Relaxed surfaces of GdNbTiO6 (Pna21)

Miller indices refer to the conventional cell with roughly a = 11.0 Å, b = 5.3 Å, c = 7.4 Å. A slab's termination, or an adsorbate's site, needn't be the most stable one. Unless it was free, the lattice is the bulk crystal's, which may come from another functional.

A (210) slab (12 Gd, 12 Nb, 72 O and 12 Ti atoms), relaxed in r2SCAN:
108
Lattice="7.415 0 0 0 15.2216 0 0 0 26.4858" pbc="T T F"
O 3.381 5.218 7.73
O 1.856 7.673 7.659
O 5.562 3.565 7.762
O 0.34 5.279 7.771
O 5.559 6.832 8.349
Nb 3.598 6.932 8.301
Ti 0.09 6.977 8.334
Gd 1.846 10.041 8.285
Ti 3.822 3.404 8.516
Nb 7.298 3.499 8.515
O 1.872 3.103 8.597
O 3.234 11.87 8.613
O 3.963 1.57 8.702
O 7.198 1.556 8.654
O 0.488 11.856 8.701
O 3.861 9.019 8.793
O 7.244 8.999 8.768
Gd 5.578 0.081 9.463
Gd 1.861 0.991 9.652
O 5.57 12.978 9.905
O 0.301 6.825 10.129
O 3.367 6.761 10.128
O 4.194 4.041 10.202
O 6.933 4.051 10.239
Ti 0.073 12.537 10.218
Nb 3.66 12.517 10.227
O 0.305 14.503 10.232
O 3.411 14.489 10.204
O 1.851 9.342 10.407
Ti 3.783 9.072 10.642
Nb 7.288 9.066 10.684
Gd 5.567 5.94 10.858
O 5.53 8.267 10.951
O 1.859 12.286 11.048
O 4.21 10.768 11.134
O 6.907 10.807 11.164
O 3.204 1.604 11.524
O 0.493 1.656 11.52
O 5.549 0.211 11.658
O 1.838 4.06 11.679
Gd 1.84 6.409 11.899
Nb 3.627 3.341 11.996
Ti 0.07 3.346 12.059
Ti 3.77 14.997 12.319
Nb 7.392 15.045 12.334
O 5.568 3.041 12.362
O 3.261 8.271 12.434
O 7.098 5.448 12.548
O 4.021 5.453 12.548
O 0.438 8.295 12.466
O 4.037 13.182 12.474
O 7.095 13.184 12.525
O 1.873 14.732 12.682
Gd 5.568 11.517 13.127
Gd 1.86 12.445 13.36
O 5.581 9.23 13.804
O 0.314 3.288 13.938
O 3.391 3.293 13.938
O 4.146 0.446 14.02
O 0.33 10.78 14.012
O 3.388 10.778 13.961
O 6.969 0.47 14.052
O 1.861 5.7 14.124
Nb 3.684 8.917 14.152
Ti 0.063 8.966 14.167
Ti 3.776 5.395 14.426
Nb 7.333 5.399 14.49
Gd 5.548 2.332 14.587
O 5.546 4.681 14.807
O 1.841 8.529 14.829
O 4.201 7.084 14.967
O 6.912 7.137 14.962
O 3.199 13.155 15.322
O 5.567 11.677 15.438
O 0.502 13.194 15.352
O 1.823 0.474 15.536
Gd 1.859 2.8 15.627
Ti 0.076 14.89 15.844
Nb 3.581 14.897 15.802
O 5.559 14.62 16.08
O 3.226 4.69 16.248
O 0.487 4.7 16.284
O 4.013 9.459 16.254
O 7.118 9.473 16.282
Ti 3.78 11.425 16.268
Nb 7.367 11.445 16.26
O 4.008 1.916 16.357
O 7.075 1.98 16.359
O 1.863 10.984 16.582
Gd 5.568 7.749 16.834
Gd 1.871 8.66 17.024
O 0.154 14.944 17.693
O 3.537 14.964 17.718
O 0.255 7.171 17.785
O 3.491 7.184 17.832
O 4.195 12.107 17.785
O 5.58 5.637 17.888
O 6.942 12.092 17.873
Nb 3.59 5.242 17.971
Ti 0.114 5.337 17.97
O 1.852 1.909 18.137
Ti 3.798 1.764 18.152
Nb 7.306 1.809 18.185
Gd 5.554 13.921 18.201
O 4.048 3.462 18.715
O 1.854 5.175 18.724
O 5.564 1.068 18.827
O 7.089 3.523 18.757

A (310) slab (16 Gd, 16 Nb, 96 O and 16 Ti atoms), relaxed in r2SCAN:
144
Lattice="7.415 0 0 0 19.2182 0 0 0 27.5149" pbc="T T F"
O 3.194 10.551 7.61
O 4.502 2.408 7.782
O 5.606 17.169 8.224
O 3.4 5.288 8.35
O 0.147 5.213 8.373
O 3.483 18.809 8.368
O 0.448 18.816 8.563
Gd 5.425 4.268 8.713
O 1.774 7.449 8.722
O 7.255 15.037 8.716
O 4.001 15.071 8.75
Ti 3.811 16.928 8.92
Nb 3.79 1.27 9.024
O 1.863 1.973 8.99
O 5.487 6.625 8.987
O 1.918 16.575 8.984
Nb 7.298 16.971 8.961
O 5.646 11.096 9.081
Ti 3.561 6.921 9.18
Gd 5.592 13.464 9.178
Nb 0.036 6.922 9.27
Nb 3.632 10.559 9.271
Ti 0.172 1.116 9.476
O 5.681 0.834 9.62
Gd 1.827 4.166 9.649
Gd 1.928 14.319 9.555
O 3.459 12.521 9.833
O 4.073 8.729 9.854
O 6.928 8.747 9.926
Ti 7.364 10.634 9.859
O 0.307 12.555 9.852
O 1.775 10.271 10.07
O 7.114 3.118 10.187
O 4.046 3.312 10.266
O 4.175 17.225 10.708
O 3.18 6.092 10.806
O 6.926 17.203 10.759
O 0.44 6.079 10.874
O 0.377 0.754 11.24
O 3.447 0.901 11.157
O 5.563 13.141 11.385
O 3.21 14.549 11.546
O 0.517 14.632 11.563
O 7.052 10.783 11.678
Gd 5.546 19.016 11.675
O 1.861 3.183 11.802
Gd 5.447 8.933 11.835
O 4.017 10.767 11.78
Ti 3.801 12.575 11.914
Ti 3.774 2.658 11.958
Nb 0.021 12.835 12.006
Nb 7.369 2.815 12.157
O 1.854 16.931 12.17
O 5.571 2.038 12.281
O 5.524 6.65 12.291
O 1.857 12.262 12.258
Nb 3.69 16.156 12.318
Gd 1.867 9.947 12.433
Ti 0.098 16.282 12.444
O 5.58 15.782 12.638
Nb 3.547 6.078 12.678
Ti 7.325 6.337 12.736
O 0.261 8.214 12.805
O 3.348 8.163 12.826
Gd 1.903 19.203 12.777
O 4.165 4.325 13.031
O 6.893 4.401 12.998
O 1.775 5.828 13.272
O 4.03 18.131 13.269
O 7.121 18.114 13.272
O 3.251 1.692 13.73
O 0.471 1.764 13.758
O 4.175 12.916 13.759
O 6.956 12.992 13.785
O 5.492 8.839 14.248
O 0.32 15.769 14.246
O 3.413 15.786 14.242
O 3.179 10.274 14.52
O 0.447 10.361 14.483
O 3.969 6.471 14.709
O 7.045 6.515 14.686
Ti 3.763 8.375 14.744
Gd 5.605 14.698 14.738
Nb 7.375 8.58 14.875
O 1.872 18.118 14.876
Gd 5.569 4.732 15.076
Ti 3.805 17.618 15.071
O 1.793 8.032 15.225
O 1.856 12.643 15.234
Nb 7.398 17.745 15.197
O 5.562 2.416 15.259
O 5.561 16.969 15.345
Nb 3.644 11.869 15.358
Nb 3.725 1.845 15.511
Ti 0.09 2.107 15.602
Ti 0.045 12.024 15.56
O 0.305 3.914 15.738
Gd 1.733 5.749 15.681
O 5.56 11.503 15.713
O 3.34 3.9 15.835
Gd 1.834 14.885 15.84
O 4.222 0.048 15.954
O 6.916 0.132 15.97
O 1.853 1.539 16.131
O 4.076 13.928 16.275
O 7.147 13.782 16.358
O 4.124 8.6 16.643
O 6.861 8.599 16.715
O 0.466 16.676 16.807
O 3.216 16.696 16.756
O 0.331 11.369 17.249
O 3.398 11.563 17.327
O 5.476 4.412 17.444
O 3.211 5.936 17.589
O 4.01 2.128 17.664
O 7.163 2.161 17.683
Ti 3.652 4.048 17.655
O 0.354 5.958 17.658
Gd 5.523 10.514 17.866
O 1.966 13.847 17.895
Gd 5.631 0.363 17.96
Ti 3.872 13.566 18.04
Nb 7.334 4.125 18.243
Nb 3.723 7.76 18.248
Gd 1.88 1.22 18.339
Ti 7.245 7.761 18.338
O 1.933 3.588 18.433
O 1.765 8.057 18.531
O 5.564 12.709 18.524
Nb 0.075 13.413 18.492
O 5.622 17.326 18.53
Nb 3.587 16.93 18.554
Ti 0.101 16.973 18.595
O 5.465 7.234 18.797
Gd 1.705 10.414 18.807
O 0.289 18.829 18.765
O 3.543 18.864 18.799
O 4.15 15.084 18.951
O 3.842 9.471 19.143
O 7.185 15.091 19.147
O 7.096 9.395 19.169
O 1.894 16.731 19.29
O 0.786 12.276 19.736
O 6.896 4.134 19.903

A (001) slab (8 Gd, 8 Nb, 48 O and 8 Ti atoms), relaxed in r2SCAN with the first 30 atoms held:
72
Lattice="5.2468 0 0 0 11.0264 0 0 0 30.2346" pbc="T T F"
O 3.275 2.287 12.787
O 4.595 7.8 12.787
O 3.858 5.212 12.964
O 4.012 10.725 12.964
Nb 2.428 3.89 13.208
Nb 0.195 9.404 13.208
Ti 5.084 1.542 13.331
Ti 2.786 7.055 13.331
O 1.249 0.301 13.569
O 1.375 5.814 13.569
O 0.626 3.18 13.736
O 1.997 8.693 13.736
O 4.353 1.308 15.105
O 2.915 3.929 15.13
Gd 5.019 5.027 15.12
O 3.517 6.821 15.105
O 4.955 9.442 15.13
Gd 2.851 10.54 15.12
O 0.651 3.226 16.495
O 1.972 8.739 16.495
O 1.235 0.302 16.671
O 1.389 5.815 16.671
Nb 5.052 1.623 16.916
Nb 2.819 7.136 16.916
Ti 2.461 3.972 17.038
Ti 0.162 9.485 17.038
O 3.872 5.213 17.276
O 3.998 10.726 17.276
O 3.25 2.334 17.443
O 4.62 7.847 17.443
O 3.585 6.837 7.74
O 3.037 3.913 7.795
Gd 4.879 5.073 7.901
O 0.592 3.122 8.863
O 1.663 8.599 8.904
O 1.133 0.271 9.216
O 1.372 5.744 9.243
Nb 2.791 7.199 9.37
Ti 2.449 3.962 9.466
Nb 5.085 1.585 9.659
Ti 0.238 9.549 9.752
O 4.044 10.804 9.814
O 3.878 5.218 9.882
O 3.256 2.264 9.968
O 4.489 8.008 10.02
Gd 2.477 0.493 11.349
O 0.389 1.656 11.419
O 1.714 4.168 11.426
Gd 0.266 5.989 11.418
O 2.312 7.106 11.436
O 0.965 9.74 11.4
Gd 2.357 0.49 18.827
O 0.325 1.607 18.799
O 1.628 4.2 18.804
O 0.893 9.692 18.802
Gd 0.142 6.034 18.903
O 2.264 7.129 18.852
O 3.428 2.477 20.247
O 4.587 7.781 20.242
O 4.02 10.744 20.365
Nb 2.338 3.976 20.495
O 3.81 5.305 20.479
Ti 2.764 7.022 20.592
Nb 0.243 9.391 20.736
Ti 5.083 1.598 20.944
O 1.28 0.232 21.003
O 1.447 5.802 20.988
O 2.038 8.617 21.314
O 0.95 3.047 21.384
Gd 3.01 10.614 22.342
O 4.312 1.307 22.502
O 4.842 9.409 22.478

A (111) slab (12 Gd, 12 Nb, 72 O and 12 Ti atoms), relaxed in r2SCAN with the first 43 atoms held:
108
Lattice="9.0836 0 0 3.0306 11.8291 0 0 0 28.482" pbc="T T F"
O 0.171 0.257 12.087
Ti 7.711 3.509 12.349
O 10.433 5.999 12.531
O 8.12 7.369 12.547
O 5.284 10.214 12.501
Ti 9.039 9.328 12.596
O 9.582 3.136 12.663
O 9.825 11.003 12.807
Gd 4.668 2.17 12.881
O 3.489 7.886 12.883
O 2.476 1.288 12.98
O 7.091 1.885 13.102
Ti 3.169 5.774 13.229
Gd 5.92 7.95 13.227
O 3.045 3.929 13.454
Ti 4.497 11.593 13.476
O 5.04 5.837 13.712
O 7.586 4.718 13.76
O 10.065 8.523 14.024
O 7.55 9.601 13.951
Nb 1.573 2.845 14.284
O 3.008 10.476 14.291
Gd 9.21 6.403 14.525
Nb 2.863 8.644 14.581
O 5 0.634 14.661
O 0.548 1.241 14.762
Gd 7.432 0.354 14.872
O 5.282 3.302 14.942
O 2.549 6.464 14.88
Nb 6.115 4.958 15.105
O 5.523 11.223 15.072
O 7.018 6.987 15.194
O 4.713 8.35 15.231
O 9.824 4.177 15.282
Nb 7.405 10.758 15.402
O 2.86 2.263 15.675
O 9.254 10.536 16.08
Ti 4.681 1.958 16.341
O 7.402 4.449 16.524
O 5.09 5.819 16.54
O 2.253 8.664 16.493
Ti 6.008 7.777 16.589
O 6.552 1.586 16.656
O 9.132 4.979 7.628
O 3.423 4.57 8.583
Ti 1.529 4.869 8.577
O 8.121 11.704 8.609
O 4.403 7.399 8.71
O 5.561 2.754 9.047
Gd 7.706 3.79 9.01
O 6.459 9.299 8.977
Ti 6.02 7.37 9.331
O 0.965 3.385 9.371
O 6.109 5.389 9.363
Gd 8.731 9.667 9.388
Ti 4.624 1.208 9.613
O 8.102 7.355 9.616
O 10.597 6.318 9.761
Nb 4.567 4.333 10.048
O 10.467 11.107 9.968
O 2.817 0.243 10.086
O 3.943 9.903 10.115
Gd 3.176 7.802 10.547
Nb 5.664 10.216 10.485
O 8.05 2.13 10.626
O 3.587 2.74 10.754
Gd 1.408 1.915 10.934
O 8.309 4.874 10.967
Nb 9.088 6.578 11.035
O 5.544 7.902 11.006
O 5.488 0.857 11.184
O 10.028 8.556 11.161
Nb 7.446 0.409 11.346
O 3.797 5.597 11.302
O 7.709 9.881 11.299
O 5.956 3.76 11.678
O 9.587 6.476 16.807
O 6.845 9.4 16.825
Gd 1.655 0.576 16.923
O 4.084 0.357 17.123
Gd 2.972 6.491 17.094
O 11.557 11.61 17.15
Ti 9.185 4.101 17.188
O 9.119 2.348 17.575
O 1.978 4.366 17.72
Ti 10.625 10.003 17.653
O 4.61 3.116 17.884
O 4.583 8.006 17.948
Nb 7.434 1.264 18.242
O 7.049 6.975 18.153
Nb 8.945 6.98 18.419
O 9.076 8.879 18.449
Gd 6.274 4.777 18.45
O 5.035 10.758 18.476
O 8.603 4.993 18.787
Gd 7.377 10.515 18.76
O 9.544 11.57 18.837
O 2.362 1.816 18.986
Nb 3.014 3.461 18.991
O 4.14 5.53 19.02
O 2.6 9.704 19.1
O 6.92 2.659 19.275
O 10.73 6.746 19.299
Nb 4.49 9.163 19.397
O 6.189 9.268 20.17
Ti 3.061 6.18 20.311
O 2.746 4.305 20.698
O 3.868 7.697 20.771
